Relaxed surfaces of Ti6Sn4W3MoO32 (P1)

Miller indices refer to the conventional cell with roughly a = 5.5 Å, b = 4.8 Å, c = 19.9 Å, alpha = 90.0°, beta = 96.3°, gamma = 90.0°. A slab's termination, or an adsorbate's site, needn't be the most stable one. Unless it was free, the lattice is the bulk crystal's, which may come from another functional.

A (010) slab (3 Mo, 96 O, 12 Sn, 18 Ti and 9 W atoms), relaxed in r2SCAN+rVV10 with the first 56 atoms held:
138
Lattice="5.4899 0 0 -2.2519 19.8627 0 0 0 28.5484" pbc="T T F"
O 0.915 4.426 11.582
O 3.458 9.373 11.637
O 2.078 19.163 11.609
O 1.966 11.653 11.676
O 0.045 14.279 11.671
O 3.738 4.438 12.133
O 2.742 14.266 12.121
O -0.667 19.167 12.14
O -0.02 1.769 12.236
O -0.825 11.602 12.156
O 0.816 9.395 12.265
O 1.186 16.533 12.281
O 2.269 6.921 12.373
Sn -0.527 17.31 13.041
Ti 3.164 19.843 13.045
Sn 3.776 2.562 13.072
Ti 1.844 5.126 13.069
Mo 2.615 8.523 13.064
Ti 0.59 11.16 13.107
W 1.314 14.581 13.091
O 2.06 3.343 13.841
O 0.984 12.962 13.802
O 3.263 18.085 13.89
O 3.914 0.696 13.983
O 0.447 5.595 14.038
O 4.019 8.212 14.032
O 2.523 10.504 14.019
O -0.425 15.448 13.964
O 1.169 0.695 14.517
O 3.239 5.606 14.49
O 1.338 8.259 14.522
O 2.243 15.435 14.513
O 4.797 3.341 14.648
O -0.329 10.466 14.645
O 0.516 18.102 14.611
O 3.719 12.952 14.758
Sn 1.017 2.558 15.419
W 3.395 11.324 15.447
Ti -1.353 14.731 15.446
Ti 0.425 19.859 15.442
W 4.666 5.288 15.46
Ti -0.053 8.715 15.495
Sn 2.207 17.303 15.453
O -0.492 6.91 16.164
O -1.567 16.528 16.218
O 2.725 1.788 16.262
O 0.919 4.428 16.334
O 3.461 9.375 16.388
O 1.969 11.655 16.427
O 0.049 14.281 16.422
O 2.082 19.165 16.361
O 3.741 4.439 16.884
O -0.821 11.604 16.907
O 2.746 14.268 16.873
O -0.663 19.169 16.891
O -0.016 1.77 16.987
O -0.737 11.054 7.232
O 2.908 14.723 7.19
O 0.719 16.249 7.229
O 3.314 4.171 7.326
O 1.631 9.632 7.329
O 5.201 1.552 7.37
O -0.916 18.965 7.352
O 2.187 6.879 7.595
W 1.494 14.818 8.133
Ti 0.553 11.148 8.187
O 0.928 13.086 8.215
Ti 0.122 0.052 8.31
Ti 2.158 5.103 8.339
Sn 3.764 2.495 8.386
Sn -0.621 17.265 8.367
Mo 2.382 8.468 8.455
O 4.045 8.358 9.042
O 3.067 17.954 9.035
O 1.963 3.188 9.068
O 3.737 0.58 9.171
O 0.415 5.431 9.229
O -0.544 15.412 9.198
O 2.554 10.497 9.374
O 3.228 5.569 9.741
O 2.195 15.39 9.74
O 1.084 0.642 9.776
O 1.269 8.177 9.829
O -0.283 10.515 9.91
O 3.683 12.99 9.932
O 0.451 18.037 9.889
O 4.744 3.252 9.952
Sn 0.999 2.525 10.684
W 4.775 5.284 10.668
W 3.393 11.39 10.687
Ti -1.354 14.729 10.695
Sn 2.182 17.283 10.709
Ti 0.501 19.839 10.704
Ti -0.207 8.859 10.767
O -0.531 6.934 11.333
O 2.709 1.747 11.512
O -1.587 16.533 11.461
O 0.879 9.373 17.011
O 1.121 16.54 16.993
O 2.361 6.915 17.19
Sn 3.807 2.486 17.804
Ti 2.029 5.046 17.775
Mo 2.508 8.559 17.828
W 1.331 14.65 17.828
Sn -0.6 17.278 17.844
Ti 0.651 11.347 17.874
Ti 3.221 19.708 17.877
O 2.068 3.326 18.568
O 0.969 13.037 18.62
O 0.537 5.709 18.685
O 3.139 18.049 18.677
O 3.857 0.68 18.768
O 4.047 8.323 18.798
O 2.602 10.79 18.824
O -0.473 15.437 18.764
O 2.202 15.49 19.156
O 0.999 0.615 19.338
O 4.795 3.298 19.343
O 1.445 8.44 19.334
O -0.135 10.579 19.341
O 3.293 5.46 19.436
O 0.343 18.057 19.418
Sn 0.991 2.505 20.11
W -0.519 5.392 20.09
Ti -0.284 8.883 20.09
Ti 2.857 0.052 20.214
W 3.352 11.358 20.398
Sn 1.862 17.075 20.426
O -1.409 13.044 20.47
Ti -0.903 15.054 20.55
O -0.375 6.986 20.901
O 2.437 1.635 21.127
O 0.478 4.278 21.178
O 0.594 15.656 21.245
O 3.519 16.316 21.214
O 1.703 18.941 21.24
O 4.111 9.854 21.263
O 1.973 11.52 21.378

A (1-12) slab (4 Mo, 128 O, 16 Sn, 24 Ti and 12 W atoms), relaxed in r2SCAN+rVV10 with the first 92 atoms held:
184
Lattice="7.2632 0 0 -2.7399 21.6689 0 0 0 29.1079" pbc="T T F"
O 0.604 10.266 11.759
O 3.1 4.759 11.944
O -0.41 12.995 11.851
O -1.513 15.487 11.862
Ti 2.596 18.879 11.945
O 2.94 20.816 11.891
Sn 0.236 0.068 12.044
O 4.381 2.089 12.041
O 1.782 7.672 12.022
O 4.295 18.395 11.962
Sn 3.882 0.076 12.08
Ti 2.527 2.881 12.12
Ti 6.142 2.862 12.113
O 0.782 3.636 12.103
Sn 1.257 5.656 12.076
Sn 4.92 5.665 12.085
W -0.107 8.653 12.118
W -1.08 18.769 12.065
O 2.052 0.995 12.191
Ti 3.457 8.521 12.217
O 5.441 9.025 12.174
O 0.553 19.738 12.153
O -0.54 6.589 12.254
O 4.026 11.963 12.276
O 1.829 17.15 12.43
O 2.845 14.46 12.48
O 6.769 1.48 13.342
O 4.125 7.063 13.335
O 5.619 4.194 13.379
O -0.864 17.586 13.402
O -1.823 20.282 13.367
O 3.034 9.608 13.539
O 1.581 12.507 13.639
Ti 3.61 13.039 13.603
O 0.441 14.995 13.612
Mo -0.114 12.866 13.686
W 2.035 15.951 13.752
O 5.265 13.895 13.862
Ti -1.617 15.827 13.877
O 3.953 16.315 13.889
O 0.124 8.547 13.999
O 2.477 19.25 13.954
O 4.145 0.113 14.092
O 2.652 2.97 14.053
O 1.501 5.678 14.098
O -0.829 11.28 14.054
O 3.715 11.701 15.051
O 2.7 14.43 15.143
O 1.528 0.582 15.183
O 6.211 6.194 15.236
O 1.598 16.922 15.154
Ti -1.556 20.315 15.237
Sn 3.347 1.503 15.336
O 0.229 3.524 15.333
O 4.893 9.108 15.314
O 0.143 19.83 15.253
Sn 6.993 1.511 15.372
Ti 1.989 4.297 15.405
Ti 5.638 4.316 15.412
O 3.893 5.072 15.395
Sn 0.767 7.101 15.376
Sn 4.368 7.092 15.368
W 3.003 10.089 15.41
W 2.031 20.204 15.357
O 3.664 21.174 15.445
O 5.163 2.43 15.483
O 2.571 8.024 15.546
Ti -0.695 9.956 15.509
O 1.289 10.46 15.465
O -0.126 13.399 15.568
O -2.323 18.585 15.722
O -1.307 15.895 15.772
O 2.617 2.915 16.634
O -0.027 8.498 16.627
O 4.027 0.049 16.659
O 1.467 5.63 16.671
O 2.247 19.021 16.694
O -1.118 11.043 16.831
O 4.692 13.942 16.931
Ti -0.543 14.474 16.895
O 3.552 16.43 16.904
Mo 2.997 14.302 16.977
W -2.117 17.386 17.043
O 1.113 15.33 17.154
Ti 1.494 17.262 17.168
O -0.199 17.75 17.181
O -1.675 20.685 17.246
O 5.763 4.406 17.345
O 3.235 9.982 17.291
O 2.282 12.715 17.346
O -0.008 1.549 17.384
O 4.612 7.114 17.389
O 3.42 16.399 7.025
O 2.597 2.743 7.43
O 3.701 0.066 7.493
O 2.463 18.939 7.503
O 0.994 5.658 7.621
O 4.86 8.476 8.15
W 2.956 17.363 8.333
O 1.039 16.958 8.394
O -0.259 19.351 8.407
Ti 3.115 1.404 8.502
O -0.015 3.233 8.496
O 3.702 5.173 8.479
O 1.192 0.589 8.571
O 5.017 2.21 8.625
Sn 1.856 4.141 8.638
O 4.757 18.249 8.646
O 5.911 6.151 8.675
O 2.393 7.572 8.704
Sn 1.601 20.292 8.741
O 3.492 21.203 8.691
Sn 5.468 4.174 8.802
O 0.727 10.509 8.837
Ti -0.594 17.427 8.845
Sn -1.997 20.25 8.822
Ti 6.77 1.407 8.934
Ti 0.561 6.876 8.894
W 4.128 7.133 8.895
O -1.343 15.733 9.084
O -0.371 13.124 9.325
O 3.151 16.108 9.785
O 5.398 11.191 9.876
Ti 0.334 11.499 10.046
O 3.679 0.033 10.067
O 2.524 2.822 10.089
O 1.114 5.528 10.076
O 2.271 12.511 10.066
O 2.261 18.874 10.123
O -0.029 8.059 10.292
O 4.475 13.65 10.316
W -1.06 14.474 10.387
Mo 3.84 11.551 10.53
Ti 2.601 14.563 10.594
O 0.869 14.922 10.585
O 6.814 1.516 10.738
O 4.249 7.151 10.733
O -0.545 17.802 10.658
O 5.634 4.235 10.788
O 3.225 9.904 10.767
O -1.709 20.337 10.79
O -0.346 13.125 18.368
O -1.452 15.824 18.392
O 4.675 18.397 18.443
Ti 1.532 5.672 18.511
Ti 1.42 21.602 18.519
Sn 2.786 2.849 18.626
Sn 0.212 8.472 18.641
W -0.965 11.468 18.572
O 3.206 21.201 18.584
Sn 6.406 2.911 18.724
O 2.007 7.556 18.678
W -2.234 21.645 18.731
O 2.349 0.87 18.797
O 4.572 1.913 18.813
O 3.239 4.858 18.791
Sn 3.888 8.515 18.768
O 1.015 3.845 18.9
O -0.188 6.479 18.896
O 0.665 10.517 18.927
O 3.005 14.887 18.852
Ti 5.148 5.693 18.952
O 5.763 9.424 18.976
O 1.941 17.439 18.969
Ti 2.621 11.414 19.184
O 4.676 11.798 19.151
O 0.909 20.085 19.422
O 0.008 1.422 19.818
O 5.669 4.302 19.958
O 4.546 7.016 19.961
O 3.033 9.798 19.982
O -1.819 20.441 20.036
Ti 2.512 16.114 20.069
O 0.625 15.449 20.236
Mo -1.073 15.929 20.199
O 2.097 12.44 20.333
Ti 4.698 18.704 20.289
O 4.272 16.858 20.52
O -0.672 17.872 20.612
O 3.091 19.3 20.791
W 1.211 18.836 20.877
O -1.726 14.681 21.109
O 1.768 17.227 21.541
O 0.734 19.725 22.23

A (010) slab (5 Mo, 160 O, 20 Sn, 30 Ti and 15 W atoms), relaxed in r2SCAN+rVV10 with the first 92 atoms held:
230
Lattice="5.4899 0 0 -2.2519 19.8627 0 0 0 38.051" pbc="T T F"
O 1.169 0.695 14.517
O 3.239 5.606 14.49
O 1.338 8.259 14.522
O 2.243 15.435 14.513
O 4.797 3.341 14.648
O -0.329 10.466 14.645
O 0.516 18.102 14.611
O 3.719 12.952 14.758
Sn 1.017 2.558 15.419
W 3.395 11.324 15.447
Ti -1.353 14.731 15.446
Ti 0.425 19.859 15.442
W 4.666 5.288 15.46
Ti -0.053 8.715 15.495
Sn 2.207 17.303 15.453
O -0.492 6.91 16.164
O -1.567 16.528 16.218
O 2.725 1.788 16.262
O 0.919 4.428 16.334
O 3.461 9.375 16.388
O 1.969 11.655 16.427
O 0.049 14.281 16.422
O 2.082 19.165 16.361
O 3.741 4.439 16.884
O -0.821 11.604 16.907
O 2.746 14.268 16.873
O -0.663 19.169 16.891
O -0.016 1.77 16.987
O 0.819 9.397 17.016
O 1.19 16.535 17.032
O 2.273 6.923 17.124
Sn 3.78 2.564 17.823
Ti 1.847 5.128 17.82
Mo 2.619 8.525 17.815
W 1.318 14.583 17.842
Sn -0.523 17.311 17.792
Ti 3.168 19.845 17.796
Ti 0.594 11.162 17.859
O 2.064 3.345 18.593
O 0.988 12.964 18.554
O 3.267 18.087 18.641
O 3.917 0.698 18.734
O -0.421 15.45 18.716
O 0.451 5.597 18.789
O 4.023 8.214 18.783
O 2.527 10.505 18.77
O 3.243 5.608 19.241
O 1.173 0.697 19.268
O 1.342 8.261 19.274
O 2.246 15.437 19.264
O 4.801 3.343 19.4
O -0.326 10.467 19.396
O 0.52 18.103 19.362
O 3.722 12.953 19.509
Ti 2.68 -0.002 20.193
Sn 1.021 2.56 20.17
W 4.67 5.29 20.212
Ti -0.05 8.717 20.246
W 3.399 11.326 20.198
Ti -1.349 14.733 20.197
Sn 2.211 17.305 20.204
O -0.489 6.912 20.916
O 2.729 1.79 21.014
O -1.563 16.53 20.969
O 0.923 4.429 21.085
O 3.465 9.376 21.14
O 2.086 19.167 21.112
O 1.973 11.657 21.178
O 0.053 14.283 21.174
O 3.745 4.441 21.635
O 2.749 14.27 21.624
O -0.659 19.171 21.642
O -0.013 1.772 21.738
O -0.818 11.605 21.658
O 0.823 9.398 21.767
O 1.193 16.536 21.783
O 2.276 6.924 21.876
Sn -0.519 17.313 22.543
Ti 3.171 19.847 22.547
Sn 3.783 2.565 22.575
Ti 1.851 5.13 22.572
Mo 2.623 8.526 22.566
Ti 0.598 11.164 22.61
W 1.322 14.585 22.593
O 2.068 3.347 23.344
O 0.992 12.966 23.305
O 3.271 18.089 23.393
O 3.921 0.7 23.485
O 0.455 5.598 23.54
O 4.027 8.215 23.534
O 2.53 10.507 23.521
O -0.418 15.451 23.467
O -0.77 11.083 7.24
O 2.919 14.726 7.206
O 0.716 16.242 7.24
O 3.32 4.163 7.298
O 1.615 9.664 7.335
O 5.196 1.538 7.361
O -0.918 18.956 7.352
O 2.185 6.882 7.561
W 1.502 14.817 8.143
Ti 0.52 11.159 8.197
O 0.924 13.093 8.221
Ti 0.121 0.046 8.31
Ti 2.175 5.108 8.31
Sn 3.765 2.496 8.37
Mo 2.36 8.469 8.433
Sn -0.629 17.259 8.37
O 4.024 8.393 9
O 3.058 17.945 9.035
O 1.972 3.191 9.058
O 3.726 0.577 9.159
O 0.43 5.432 9.193
O -0.549 15.408 9.214
O 2.501 10.523 9.426
O 3.248 5.576 9.705
O 1.075 0.642 9.774
O 1.251 8.174 9.8
O 2.194 15.384 9.756
O 4.752 3.247 9.934
O -0.317 10.546 9.921
O 0.436 18.028 9.896
O 3.672 12.986 9.967
W 4.799 5.295 10.634
Sn 1.003 2.526 10.675
W 3.372 11.386 10.724
Ti -1.347 14.721 10.704
Sn 2.174 17.284 10.714
Ti 0.521 19.842 10.692
Ti -0.222 8.873 10.766
O -0.526 6.939 11.306
O 2.712 1.747 11.503
O -1.597 16.524 11.474
O 0.916 4.434 11.563
O 3.491 9.355 11.624
O 2.054 19.164 11.593
O 0.078 14.26 11.66
O 1.965 11.704 11.753
O 3.759 4.451 12.09
O 2.744 14.267 12.144
O -0.706 19.168 12.147
O -0.007 1.765 12.249
O 0.797 9.392 12.223
O -0.827 11.623 12.2
O 1.175 16.534 12.292
O 2.258 6.933 12.373
Sn 3.789 2.588 13.038
Sn -0.542 17.314 13.039
Ti 1.874 5.119 13.07
Mo 2.595 8.521 13.082
Ti 0.599 11.206 13.125
W 1.307 14.581 13.097
Ti 3.204 19.853 13.085
O 2.06 3.339 13.823
O 0.973 12.975 13.847
O 3.249 18.089 13.894
O 3.908 0.713 13.97
O 0.465 5.586 14.033
O 4.012 8.2 14.021
O 2.523 10.486 14.018
O -0.434 15.452 13.957
O 1.176 0.693 24.005
O 3.257 5.613 24.023
O 1.336 8.248 24.027
O 2.232 15.459 23.986
O -0.305 10.445 24.138
O 0.507 18.121 24.089
O 4.809 3.362 24.176
O 3.73 12.939 24.187
Sn 1.009 2.513 24.933
W 3.435 11.346 24.947
Ti -1.387 14.725 24.921
W 4.708 5.3 24.953
Ti -0.035 8.744 25.014
Sn 2.178 17.32 24.955
Ti 0.445 19.83 24.987
O -0.445 6.905 25.673
O -1.628 16.522 25.724
O 2.732 1.791 25.763
O 0.999 4.438 25.876
O 3.482 9.37 25.935
O 1.985 11.684 25.885
O -0.025 14.244 25.888
O 2.013 19.167 25.875
O 2.703 14.226 26.264
O 3.783 4.461 26.435
O -0.796 11.63 26.358
O 1.063 16.517 26.446
O -0.728 19.144 26.408
O 0 1.721 26.492
O 0.905 9.388 26.528
O 2.387 6.919 26.721
Sn 3.829 2.498 27.304
Ti 2.066 5.042 27.293
Mo 2.541 8.561 27.35
W 1.313 14.63 27.259
Sn -0.643 17.249 27.343
Ti 0.679 11.329 27.354
Ti 3.22 19.716 27.425
O 2.102 3.317 28.103
O 0.976 13.03 28.081
O 0.571 5.706 28.22
O -0.48 15.402 28.234
O 3.104 18.026 28.19
O 3.841 0.68 28.269
O 4.069 8.307 28.333
O 2.62 10.795 28.306
O 2.197 15.471 28.569
O 4.832 3.284 28.847
O -0.13 10.582 28.81
O 0.984 0.6 28.858
O 1.466 8.459 28.862
O 0.328 18.036 28.898
O 3.327 5.453 29.006
Sn 1.013 2.507 29.634
W -0.481 5.4 29.626
Ti -0.249 8.878 29.604
Ti 2.854 0.025 29.715
W 3.377 11.353 29.884
Sn 1.882 17.057 29.867
O -1.379 13.035 29.96
Ti -0.868 15.024 30.028
O -0.33 7.001 30.431
O 2.435 1.595 30.644
O 0.488 4.262 30.716
O 0.632 15.64 30.705
O 3.531 16.277 30.656
O 1.713 18.911 30.714
O 4.148 9.874 30.766
O 1.994 11.519 30.86

A (1-12) slab (6 Mo, 192 O, 24 Sn, 36 Ti and 18 W atoms), relaxed in r2SCAN+rVV10 with the first 92 atoms held:
276
Lattice="7.2632 0 0 -2.7399 21.6689 0 0 0 35.6917" pbc="T T F"
O 3.715 11.701 15.051
O 2.7 14.43 15.143
O 1.528 0.582 15.183
O 6.211 6.194 15.236
O 1.598 16.922 15.154
Ti -1.556 20.315 15.237
Sn 3.347 1.503 15.336
O 0.229 3.524 15.333
O 4.893 9.108 15.314
O 0.143 19.83 15.253
Sn 6.993 1.511 15.372
Ti 1.989 4.297 15.405
Ti 5.638 4.316 15.412
O 3.893 5.072 15.395
Sn 0.767 7.101 15.376
Sn 4.368 7.092 15.368
W 3.003 10.089 15.41
W 2.031 20.204 15.357
O 3.664 21.174 15.445
O 5.163 2.43 15.483
O 2.571 8.024 15.546
Ti -0.695 9.956 15.509
O 1.289 10.46 15.465
O -0.126 13.399 15.568
O -2.323 18.585 15.722
O -1.307 15.895 15.772
O 2.617 2.915 16.634
O -0.027 8.498 16.627
O 4.027 0.049 16.659
O 1.467 5.63 16.671
O 2.247 19.021 16.694
O -1.118 11.043 16.831
O 4.692 13.942 16.931
Ti -0.543 14.474 16.895
O 3.552 16.43 16.904
Mo 2.997 14.302 16.977
W -2.117 17.386 17.043
O 1.113 15.33 17.154
Ti 1.494 17.262 17.168
O -0.199 17.75 17.181
O -1.675 20.685 17.246
O 5.763 4.406 17.345
O 3.235 9.982 17.291
O 2.282 12.715 17.346
O -0.008 1.549 17.384
O 4.612 7.114 17.389
O -0.437 13.137 18.343
O -1.452 15.865 18.435
O 4.709 18.358 18.446
Ti 4.295 0.081 18.529
O 4.638 2.018 18.475
O 2.059 7.63 18.528
O 3.254 21.266 18.545
Sn 6.458 2.938 18.628
O 3.34 4.96 18.624
O 0.74 10.543 18.606
W -2.121 21.64 18.648
O 2.252 0.94 18.737
Sn 2.84 2.946 18.664
Ti 5.1 5.732 18.697
Ti 1.485 5.752 18.704
O -0.259 6.507 18.687
Sn 0.216 8.527 18.66
Sn 3.878 8.536 18.668
W -1.149 11.524 18.702
O 1.011 3.866 18.775
O 5.682 9.459 18.838
Ti 2.415 11.391 18.8
O 4.4 11.896 18.757
O 2.985 14.834 18.86
O 0.788 20.02 19.013
O 1.804 17.33 19.064
O 5.728 4.35 19.926
O 3.084 9.933 19.918
O -0.125 1.484 19.951
O 4.578 7.065 19.963
O -1.905 20.457 19.986
O 1.993 12.479 20.122
O 0.539 15.377 20.223
Ti 2.568 15.91 20.187
O -0.601 17.866 20.196
Mo -1.156 15.737 20.269
W 0.994 18.821 20.335
O 4.224 16.766 20.446
O 4.175 0.452 20.538
Ti 4.605 18.698 20.46
O 2.912 19.185 20.473
O 1.611 5.841 20.637
O -0.917 11.418 20.582
O 5.393 14.151 20.638
O 3.103 2.984 20.676
O 0.46 8.549 20.681
O 3.434 16.349 7.04
O 3.707 0.044 7.412
O 2.593 2.713 7.403
O 2.478 18.895 7.482
O 0.98 5.618 7.558
O 4.864 8.471 8.196
W 2.971 17.322 8.34
Ti 3.127 1.357 8.444
O 1.046 16.951 8.421
O -0.257 19.344 8.404
O -0.014 3.218 8.522
O 3.695 5.129 8.494
O 1.207 0.576 8.577
O 5.012 2.182 8.636
Sn 1.852 4.122 8.587
O 5.906 6.118 8.657
O 2.396 7.522 8.675
O 0.719 10.546 8.748
O 4.757 18.232 8.68
Sn 1.613 20.277 8.665
O 3.497 21.184 8.671
Sn 5.459 4.143 8.855
Ti 0.593 6.803 8.855
W 4.142 7.106 8.906
Ti -0.572 17.447 8.914
Sn -1.994 20.239 8.855
Ti 6.777 1.39 8.97
O -1.359 15.742 9.115
O -0.386 13.148 9.336
O 3.135 16.08 9.797
O 3.695 0.011 10.008
O 5.445 11.207 10.044
Ti 0.361 11.498 9.994
O 2.527 2.818 10.063
O 1.125 5.495 10.063
O 2.252 18.88 10.092
O -0.055 8.016 10.236
O 2.271 12.517 10.201
O 4.475 13.663 10.372
W -1.061 14.478 10.383
Ti 2.587 14.533 10.641
O 0.845 14.909 10.638
O 4.237 7.132 10.731
Mo 3.884 11.575 10.711
O -0.515 17.814 10.707
O 6.825 1.491 10.752
O 5.622 4.235 10.828
O 3.196 9.926 10.799
O -1.685 20.352 10.805
O 0.51 10.269 11.604
O 3.114 4.772 11.942
O -1.487 15.472 11.918
O 4.345 18.375 11.912
Ti 2.591 18.882 11.865
O 2.977 20.817 11.883
Sn 3.895 0.077 12.02
O 4.408 2.089 12.018
Ti 2.542 2.873 11.96
O 1.801 7.661 12.015
W -0.127 8.644 11.987
O -0.508 13.033 11.951
Sn 0.262 0.049 12.084
O 0.757 3.615 12.108
Sn 1.26 5.647 12.103
Sn 4.909 5.672 12.145
O 5.402 9.017 12.095
W -1.085 18.77 12.145
O 2.053 0.991 12.163
Ti 6.151 2.889 12.202
Ti 3.441 8.557 12.211
O 0.541 19.742 12.183
O -0.554 6.524 12.263
O 4.101 11.928 12.426
O 1.832 17.166 12.399
O 2.856 14.478 12.503
O 6.767 1.464 13.336
O 4.112 7.082 13.343
O 5.604 4.178 13.395
O -1.817 20.248 13.358
O 3.022 9.632 13.548
O -0.824 17.607 13.456
O 1.607 12.488 13.605
O 0.464 14.996 13.629
Mo -0.098 12.849 13.683
W 2.031 15.989 13.736
Ti 3.563 13.147 13.798
Ti -1.622 15.805 13.794
O 0.112 8.528 13.937
O 3.942 16.327 13.889
O 2.478 19.26 13.949
O 5.211 13.883 13.952
O 4.137 0.111 14.067
O 2.647 2.98 14.055
O 1.507 5.676 14.107
O -0.822 11.264 14.064
O 2.655 14.57 21.627
O 0.486 3.515 21.721
O 1.656 17.293 21.74
O 0.542 19.828 21.712
O 5.157 9.073 21.844
O 3.89 11.955 21.81
O 1.835 1.076 21.864
W 3.733 1.412 21.926
Ti 0.142 1.601 21.899
Sn 2.317 4.351 21.928
O -0.8 6.427 21.891
Ti 0.971 7.108 21.855
Sn -0.298 9.966 21.929
Ti 5.524 12.754 21.927
O 5.341 2.403 22.012
Sn 5.934 4.407 21.979
O 2.813 7.942 21.995
Sn 3.297 9.953 22.022
W 1.936 12.966 22.026
O 4.095 5.303 22.057
Ti 4.591 7.193 22.103
O 1.489 10.881 22.104
O 0.213 13.341 22.09
O -1.162 16.266 22.131
O 3.895 21.476 22.243
O -2.312 18.795 22.34
O 1.576 5.782 23.199
O -1.079 11.371 23.194
O 3.955 0.248 23.268
O 2.98 2.919 23.276
O 0.389 8.507 23.252
O 4.951 13.945 23.29
O 2.554 19.338 23.406
O 3.702 16.759 23.485
Ti -1.564 17.314 23.515
W 4.135 20.234 23.482
Mo 1.987 17.099 23.623
O 0.068 18.203 23.728
Ti 0.456 20.138 23.672
O -0.049 2.041 23.826
O 2.304 12.765 23.799
O -1.23 20.645 23.767
O 4.708 7.218 23.932
O 6.145 4.507 23.976
O 3.505 10.012 24.031
O 1.338 15.54 24.053
O -1.372 15.961 24.913
O 4.794 18.652 24.933
O 3.704 21.255 24.941
Ti 0.453 8.564 25.05
W 5.178 14.308 25.009
Ti 3.083 2.855 25.123
O 4.879 2.47 25.225
Sn 1.734 5.773 25.187
Sn -0.826 11.374 25.189
O 0.954 10.446 25.288
W 6.689 2.921 25.365
O 1.281 3.797 25.395
O 3.51 4.83 25.431
Sn 5.347 5.815 25.366
O 2.195 7.769 25.359
O 5.994 9.383 25.436
Sn 2.829 11.395 25.415
O -0.39 13.418 25.38
O 2.015 17.754 25.389
O -0.041 6.747 25.497
O 4.712 12.313 25.549
O 0.94 20.319 25.49
Ti 4.073 8.612 25.579
O 3.587 14.671 25.662
Ti 1.527 14.317 25.824
O 2.583 1.306 25.966
O 6.22 4.351 26.462
O -0.125 1.68 26.605
O 4.616 7.223 26.569
O 3.504 9.914 26.618
O 1.951 12.684 26.581
Ti 1.48 19.034 26.614
Mo -2.081 18.8 26.727
Ti 3.706 21.553 26.746
O -0.38 18.318 26.755
O 1.044 15.328 26.995
O 3.255 19.731 27.046
O -1.686 20.752 27.123
O 4.813 0.494 27.278
W 2.959 0.062 27.399
O 4.534 17.567 27.659
O 0.75 20.094 28.064
O 2.493 0.942 28.761
